Relaxed structures from a DFT study of gaseous CF3COOH; name: trifluoroacetic acid

They can include metastable forms and fragments. An ion may have rearranged or come apart. Learned potentials proposed many of the starting structures.

The neutral form of the molecule with SMILES FC(F)(F)C(O)=O (2 C, 3 F, 1 H and 2 O atoms, singlet), relaxed in ωB97X-D3(BJ):
8
pbc="F F F"
F -1.048 -0.477 1.4
C -0.926 -0.056 0.136
F -1.318 -1.044 -0.678
F -1.726 0.987 -0.045
C 0.545 0.331 -0.165
O 1.343 -0.718 0.038
O 0.881 1.417 -0.525
H 2.249 -0.442 -0.162

The cation of the molecule with SMILES FC(F)(F)C(O)=O (2 C, 3 F, 1 H and 2 O atoms, charge +1, doublet), relaxed in ωB97X-D3(BJ):
8
pbc="F F F"
F -1.005 -0.521 1.379
C -1.081 -0.075 0.17
F -1.319 -0.982 -0.72
F -1.772 0.997 0.04
C 0.675 0.351 -0.201
O 1.384 -0.673 0.064
O 0.78 1.45 -0.61
H 2.338 -0.547 -0.122

The anion of the molecule with SMILES FC(F)(F)C(O)=O (2 C, 3 F, 1 H and 2 O atoms, charge -1, doublet), relaxed in ωB97X-D3(BJ):
8
pbc="F F F"
F -0.865 -0.431 1.59
C -0.796 0.112 0.343
F -1.51 -0.775 -0.45
F -1.56 1.23 0.368
C 0.607 0.405 -0.105
O 1.413 -0.761 0.134
O 0.794 1.034 -1.193
H 1.918 -0.813 -0.687

The neutral form of the molecule with SMILES O=C(O)[C](F)F (2 C, 2 F, 1 H and 2 O atoms, doublet), relaxed in ωB97X-D3(BJ):
7
pbc="F F F"
O 0.828 -0.937 1.06
C 0.393 -0.185 0.218
O 1.147 0.592 -0.591
C -1.012 -0.016 -0.038
F -1.917 -0.668 0.637
F -1.506 0.795 -0.936
H 2.068 0.42 -0.35

The cation of the molecule with SMILES O=C(O)[C](F)F (2 C, 2 F, 1 H and 2 O atoms, charge +1, singlet), relaxed in ωB97X-D3(BJ):
7
pbc="F F F"
O 0.389 0.297 1.574
C 0.378 0.067 0.416
O 1.293 -0.149 -0.491
C -1.023 -0.016 -0.285
F -1.183 -0.252 -1.491
F -2.045 0.163 0.388
H 2.191 -0.11 -0.111

The anion of the molecule with SMILES O=C(O)[C](F)F (2 C, 2 F, 1 H and 2 O atoms, charge -1, singlet), relaxed in ωB97X-D3(BJ):
7
pbc="F F F"
O 0.574 -0.16 1.787
C 0.226 0.148 0.661
O 0.632 1.37 0.154
C -0.737 -0.547 -0.186
F -0.423 -0.266 -1.568
F -0.587 -1.93 -0.087
H 0.315 1.386 -0.759

The neutral form of the molecule with SMILES [O]C(=O)C(F)(F)F (2 C, 3 F and 2 O atoms, doublet), relaxed in ωB97X-D3(BJ):
7
pbc="F F F"
O 1.267 -1.2 -0.693
C 0.836 -0.123 -0.251
O 1.705 0.76 -0.157
C -0.632 0.093 0.175
F -1.034 1.312 -0.177
F -0.727 -0.027 1.502
F -1.414 -0.815 -0.399

The cation of the molecule with SMILES [O]C(=O)C(F)(F)F (2 C, 3 F and 2 O atoms, charge +1, singlet), relaxed in ωB97X-D3(BJ):
7
pbc="F F F"
O 0.788 -0.179 -0.259
C 1.852 -0.364 -0.718
O 2.889 -0.545 -1.165
C -1.348 0.265 0.523
F -1.305 1.439 0.136
F -1.029 -0.012 1.685
F -1.847 -0.604 -0.203

The anion of the molecule with SMILES [O]C(=O)C(F)(F)F (2 C, 3 F and 2 O atoms, charge -1, singlet), relaxed in ωB97X-D3(BJ):
7
pbc="F F F"
O 1.081 -1.177 -1.001
C 0.895 -0.106 -0.409
O 1.621 0.875 -0.192
C -0.545 0.055 0.23
F -1.126 1.242 -0.079
F -0.492 0.006 1.589
F -1.433 -0.895 -0.138
